Relaxed structures: P-3m1 ZrSe2(0001) on P-3m1 CaMg2Bi2(0001)

12 cells of ZrSe2(0001) on 7 of CaMg2Bi2(0001), with [01-10] along [5-4-10]; the film is strained by −4.8% and −4.8% in the plane and +4.2% along its normal. The learned potential PET-MAD placed the film on the substrate, for up to three pairs of terminations. DFT then relaxed up to 6 Å on each side of the interface, with the rest of the substrate held and the rest of the film rigid, and the same atoms of each slab alone.

The interface (42 Bi, 21 Ca, 42 Mg, 96 Se and 48 Zr atoms), relaxed in r2SCAN+rVV10:
249
Lattice="-2.367 12.2996 0 -9.4682 -8.1997 0 0 0 60.48" pbc="T T F"
Mg -9.469 -2.73 7.523
Mg -4.735 -2.73 7.523
Mg -7.102 1.37 7.523
Mg -2.368 1.37 7.523
Mg -9.469 5.47 7.523
Mg -4.735 5.47 7.523
Mg -2.368 9.57 7.523
Bi -9.467 -5.464 8.143
Bi -7.1 -1.364 8.143
Bi -2.366 -1.364 8.143
Bi -9.467 2.736 8.143
Bi -4.733 2.736 8.143
Bi -7.1 6.836 8.143
Bi -2.366 6.836 8.143
Ca -7.096 -4.098 10.111
Ca -9.463 0.002 10.111
Ca -4.729 0.002 10.111
Ca -11.83 4.101 10.111
Ca -7.096 4.101 10.111
Ca -2.362 4.101 10.111
Ca -4.729 8.201 10.111
Bi -9.468 -2.733 11.971
Bi -4.734 -2.733 11.971
Bi -7.101 1.367 11.971
Bi -2.367 1.367 11.971
Bi -9.468 5.467 11.971
Bi -4.734 5.466 11.971
Bi -2.367 9.566 11.971
Mg -9.468 -5.466 12.964
Mg -7.101 -1.367 12.964
Mg -2.367 -1.367 12.964
Mg -9.468 2.733 12.964
Mg -4.734 2.733 12.964
Mg -7.101 6.833 12.964
Mg -2.367 6.833 12.964
Mg -9.468 -2.733 14.933
Mg -4.734 -2.733 14.933
Mg -7.101 1.367 14.933
Mg -2.367 1.367 14.933
Mg -9.468 5.467 14.933
Mg -4.734 5.466 14.933
Mg -2.367 9.566 14.933
Bi -9.468 -5.466 15.926
Bi -7.101 -1.367 15.926
Bi -2.367 -1.367 15.926
Bi -9.468 2.733 15.926
Bi -4.734 2.733 15.926
Bi -7.101 6.833 15.926
Bi -2.367 6.833 15.926
Ca -7.101 -4.1 17.774
Ca -9.468 0 17.774
Ca -4.734 0 17.774
Ca 0 0 17.774
Ca -7.101 4.1 17.774
Ca -2.367 4.1 17.774
Ca -4.734 8.2 17.774
Bi -9.468 -2.733 19.622
Bi -4.734 -2.733 19.622
Bi -7.101 1.367 19.622
Bi -2.367 1.367 19.622
Bi -9.468 5.467 19.622
Bi -4.734 5.466 19.622
Bi -2.367 9.566 19.622
Mg -9.468 -5.466 20.615
Mg -7.101 -1.367 20.615
Mg -2.367 -1.367 20.615
Mg -9.468 2.733 20.615
Mg -4.734 2.733 20.615
Mg -7.101 6.833 20.615
Mg -2.367 6.833 20.615
Mg -9.468 -2.733 22.584
Mg -4.734 -2.733 22.584
Mg -7.101 1.367 22.584
Mg -2.367 1.367 22.584
Mg -9.468 5.467 22.584
Mg -4.734 5.466 22.584
Mg -2.367 9.566 22.584
Bi -9.472 -5.463 23.546
Bi -7.105 -1.367 23.555
Bi -2.373 -1.356 23.561
Bi -9.475 2.738 23.553
Bi -4.734 2.738 23.555
Bi -7.107 6.832 23.561
Bi -2.365 6.836 23.557
Ca -9.47 -8.159 25.44
Ca -7.139 -4.111 25.436
Ca -9.446 0.012 25.442
Ca -4.765 0.032 25.438
Ca -7.116 4.07 25.436
Ca -2.345 4.092 25.438
Ca -4.736 8.207 25.408
Bi -4.792 -2.707 27.134
Bi -4.732 5.434 27.142
Bi -9.467 -2.738 27.238
Bi -2.369 1.403 27.247
Bi -9.494 5.468 27.232
Bi -2.34 9.62 27.15
Bi -7.115 1.377 27.254
Mg -2.405 -1.386 28.089
Mg -7.081 6.861 28.076
Mg -2.414 6.893 28.092
Mg -7.163 -1.332 28.368
Mg -4.753 2.719 28.374
Mg -9.451 2.786 28.402
Mg -9.474 -5.435 28.496
Se -6.41 -2.693 30.644
Se -2.828 -1.994 30.636
Se -8.745 0.015 30.636
Se -5.196 0.739 30.635
Se -11.11 2.78 30.645
Se -7.597 3.448 30.633
Se -4.018 4.115 30.649
Se -6.413 6.866 30.637
Se -2.826 7.533 30.637
Se -7.604 -6.107 30.702
Se -9.937 -3.408 30.711
Se -1.637 1.418 30.713
Zr -6.028 -4.734 32.343
Zr -4.818 -1.305 32.319
Zr -1.235 -0.631 32.349
Zr -10.704 0.714 32.322
Zr -7.178 1.398 32.339
Zr -6.015 4.797 32.318
Zr -2.444 5.472 32.349
Zr -4.812 8.236 32.289
Zr -9.551 -5.432 32.429
Zr -8.382 -2.019 32.377
Zr -3.614 2.071 32.379
Zr -9.547 4.149 32.375
Se -4.405 -3.369 33.922
Se -4.446 6.189 33.925
Se -3.232 9.576 33.927
Se -9.145 -7.504 34.025
Se -7.953 -4.046 34.021
Se -10.357 -1.331 33.975
Se -6.773 -0.641 33.97
Se -3.228 0.014 33.976
Se -9.153 2.07 33.97
Se -5.62 2.776 33.97
Se -2.079 3.457 34.025
Se -7.963 5.518 33.968
Se -7.579 -6.116 36.905
Se -9.946 -3.382 36.905
Se -6.396 -2.699 36.905
Se -2.845 -2.016 36.905
Se -8.762 0.034 36.905
Se -5.212 0.717 36.905
Se -1.661 1.401 36.905
Se -11.13 2.767 36.905
Se -7.579 3.451 36.905
Se -4.028 4.134 36.905
Se -6.396 6.867 36.905
Se -2.845 7.55 36.905
Zr -9.551 -5.433 38.556
Zr -6 -4.75 38.556
Zr -8.367 -2.017 38.556
Zr -4.817 -1.333 38.556
Zr -1.266 -0.65 38.556
Zr -10.735 0.717 38.556
Zr -7.184 1.4 38.556
Zr -3.633 2.083 38.556
Zr -9.551 4.133 38.556
Zr -6 4.816 38.556
Zr -2.45 5.5 38.556
Zr -4.817 8.233 38.556
Se -9.157 -7.482 40.207
Se -7.973 -4.065 40.207
Se -4.423 -3.382 40.207
Se -10.34 -1.332 40.207
Se -6.79 -0.649 40.207
Se -3.239 0.035 40.207
Se -9.157 2.084 40.207
Se -5.606 2.768 40.207
Se -2.055 3.451 40.207
Se -7.973 5.501 40.207
Se -4.423 6.184 40.207
Se -3.239 9.601 40.207
Se -7.579 -6.116 43.354
Se -9.946 -3.382 43.354
Se -6.396 -2.699 43.354
Se -2.845 -2.016 43.354
Se -8.762 0.034 43.354
Se -5.212 0.717 43.354
Se -1.661 1.401 43.354
Se -11.13 2.767 43.354
Se -7.579 3.451 43.354
Se -4.028 4.134 43.354
Se -6.396 6.867 43.354
Se -2.845 7.55 43.354
Zr -9.551 -5.433 45.005
Zr -6 -4.75 45.005
Zr -8.367 -2.017 45.005
Zr -4.817 -1.333 45.005
Zr -1.266 -0.65 45.005
Zr -10.735 0.717 45.005
Zr -7.184 1.4 45.005
Zr -3.633 2.083 45.005
Zr -9.551 4.133 45.005
Zr -6 4.816 45.005
Zr -2.45 5.5 45.005
Zr -4.817 8.233 45.005
Se -9.157 -7.482 46.656
Se -7.973 -4.065 46.656
Se -4.423 -3.382 46.656
Se -10.34 -1.332 46.656
Se -6.79 -0.649 46.656
Se -3.239 0.035 46.656
Se -9.157 2.084 46.656
Se -5.606 2.768 46.656
Se -2.055 3.451 46.656
Se -7.973 5.501 46.656
Se -4.423 6.184 46.656
Se -3.239 9.601 46.656
Se -7.582 -6.114 49.666
Se -9.949 -3.381 49.666
Se -6.399 -2.698 49.666
Se -2.848 -2.014 49.666
Se -8.766 0.036 49.666
Se -5.215 0.719 49.666
Se -1.664 1.402 49.666
Se -11.133 2.769 49.666
Se -7.582 3.452 49.666
Se -4.032 4.136 49.666
Se -6.399 6.869 49.666
Se -2.848 7.552 49.666
Zr -9.557 -5.444 51.308
Zr -6.007 -4.761 51.308
Zr -8.374 -2.027 51.308
Zr -4.823 -1.344 51.308
Zr -1.273 -0.661 51.308
Zr -10.741 0.706 51.308
Zr -7.19 1.389 51.308
Zr -3.64 2.072 51.308
Zr -9.557 4.122 51.308
Zr -6.007 4.806 51.308
Zr -2.456 5.489 51.308
Zr -4.823 8.222 51.308
Se -9.16 -7.483 52.954
Se -7.976 -4.067 52.954
Se -4.426 -3.383 52.954
Se -10.343 -1.333 52.954
Se -6.793 -0.65 52.954
Se -3.242 0.033 52.954
Se -9.16 2.083 52.954
Se -5.609 2.767 52.954
Se -2.059 3.45 52.954
Se -7.976 5.5 52.954
Se -4.426 6.183 52.954
Se -3.242 9.6 52.954

The strained slab of P-3m1 ZrSe2(0001) alone (96 Se and 48 Zr atoms), relaxed in r2SCAN+rVV10:
144
Lattice="-2.367 12.2996 0 -9.4682 -8.1997 0 0 0 35.84" pbc="T T F"
Se -7.572 -6.11 6.749
Se -6.388 -2.693 6.75
Se -8.754 0.039 6.749
Se -11.123 2.773 6.748
Se -7.571 3.454 6.748
Se -4.019 4.138 6.748
Se -6.387 6.874 6.748
Se -2.838 7.555 6.748
Se -9.938 -3.377 6.75
Se -2.838 -2.011 6.751
Se -5.205 0.721 6.75
Se -1.653 1.405 6.751
Zr -9.546 -5.433 8.396
Zr -5.995 -4.752 8.392
Zr -8.363 -2.018 8.396
Zr -4.812 -1.335 8.397
Zr -1.262 -0.651 8.396
Zr -10.728 0.717 8.389
Zr -7.178 1.4 8.397
Zr -3.629 2.082 8.393
Zr -9.546 4.133 8.393
Zr -5.996 4.817 8.389
Zr -2.445 5.5 8.393
Zr -4.809 8.234 8.398
Se -9.146 -7.477 10.037
Se -7.962 -4.061 10.036
Se -4.413 -3.378 10.038
Se -10.331 -1.326 10.036
Se -6.78 -0.644 10.038
Se -3.23 0.04 10.037
Se -9.148 2.09 10.035
Se -5.596 2.775 10.035
Se -2.047 3.457 10.036
Se -7.963 5.505 10.034
Se -4.413 6.188 10.035
Se -3.227 9.605 10.037
Se -7.574 -6.122 13.043
Se -9.941 -3.388 13.043
Se -6.39 -2.705 13.043
Se -2.84 -2.022 13.043
Se -8.757 0.028 13.043
Se -5.207 0.711 13.043
Se -1.656 1.395 13.043
Se -11.124 2.761 13.043
Se -7.574 3.445 13.043
Se -4.023 4.128 13.043
Se -6.39 6.861 13.043
Se -2.84 7.544 13.043
Zr -9.546 -5.439 14.694
Zr -5.995 -4.756 14.694
Zr -8.362 -2.023 14.694
Zr -4.812 -1.339 14.694
Zr -1.261 -0.656 14.694
Zr -10.729 0.711 14.694
Zr -7.179 1.394 14.694
Zr -3.628 2.077 14.694
Zr -9.546 4.127 14.694
Zr -5.995 4.81 14.694
Zr -2.445 5.494 14.694
Zr -4.812 8.227 14.694
Se -9.152 -7.488 16.345
Se -7.968 -4.071 16.345
Se -4.418 -3.388 16.345
Se -10.335 -1.338 16.345
Se -6.784 -0.655 16.345
Se -3.234 0.029 16.345
Se -9.152 2.078 16.345
Se -5.601 2.762 16.345
Se -2.05 3.445 16.345
Se -7.968 5.495 16.345
Se -4.418 6.178 16.345
Se -3.234 9.595 16.345
Se -7.574 -6.122 19.492
Se -9.941 -3.388 19.492
Se -6.39 -2.705 19.492
Se -2.84 -2.022 19.492
Se -8.757 0.028 19.492
Se -5.207 0.711 19.492
Se -1.656 1.395 19.492
Se -11.124 2.761 19.492
Se -7.574 3.445 19.492
Se -4.023 4.128 19.492
Se -6.39 6.861 19.492
Se -2.84 7.544 19.492
Zr -9.546 -5.439 21.143
Zr -5.995 -4.756 21.143
Zr -8.362 -2.023 21.143
Zr -4.812 -1.339 21.143
Zr -1.261 -0.656 21.143
Zr -10.729 0.711 21.143
Zr -7.179 1.394 21.143
Zr -3.628 2.077 21.143
Zr -9.546 4.127 21.143
Zr -5.995 4.81 21.143
Zr -2.445 5.494 21.143
Zr -4.812 8.227 21.143
Se -9.152 -7.488 22.794
Se -7.968 -4.071 22.794
Se -4.418 -3.388 22.794
Se -10.335 -1.338 22.794
Se -6.784 -0.655 22.794
Se -3.234 0.029 22.794
Se -9.152 2.078 22.794
Se -5.601 2.762 22.794
Se -2.05 3.445 22.794
Se -7.968 5.495 22.794
Se -4.418 6.178 22.794
Se -3.234 9.595 22.794
Se -7.577 -6.12 25.805
Se -9.944 -3.387 25.805
Se -6.393 -2.704 25.805
Se -2.843 -2.02 25.805
Se -8.761 0.03 25.805
Se -5.21 0.713 25.805
Se -1.659 1.396 25.805
Se -11.127 2.763 25.805
Se -7.577 3.446 25.805
Se -4.026 4.13 25.805
Se -6.393 6.863 25.805
Se -2.843 7.546 25.805
Zr -9.552 -5.45 27.447
Zr -6.002 -4.767 27.447
Zr -8.369 -2.033 27.447
Zr -4.818 -1.35 27.447
Zr -1.268 -0.667 27.447
Zr -10.736 0.7 27.447
Zr -7.185 1.383 27.447
Zr -3.635 2.066 27.447
Zr -9.552 4.116 27.447
Zr -6.002 4.8 27.447
Zr -2.451 5.483 27.447
Zr -4.818 8.216 27.447
Se -9.155 -7.489 29.092
Se -7.971 -4.073 29.092
Se -4.421 -3.389 29.092
Se -10.338 -1.339 29.092
Se -6.788 -0.656 29.092
Se -3.237 0.027 29.092
Se -9.155 2.077 29.092
Se -5.604 2.761 29.092
Se -2.054 3.444 29.092
Se -7.971 5.494 29.092
Se -4.421 6.177 29.092
Se -3.237 9.594 29.092
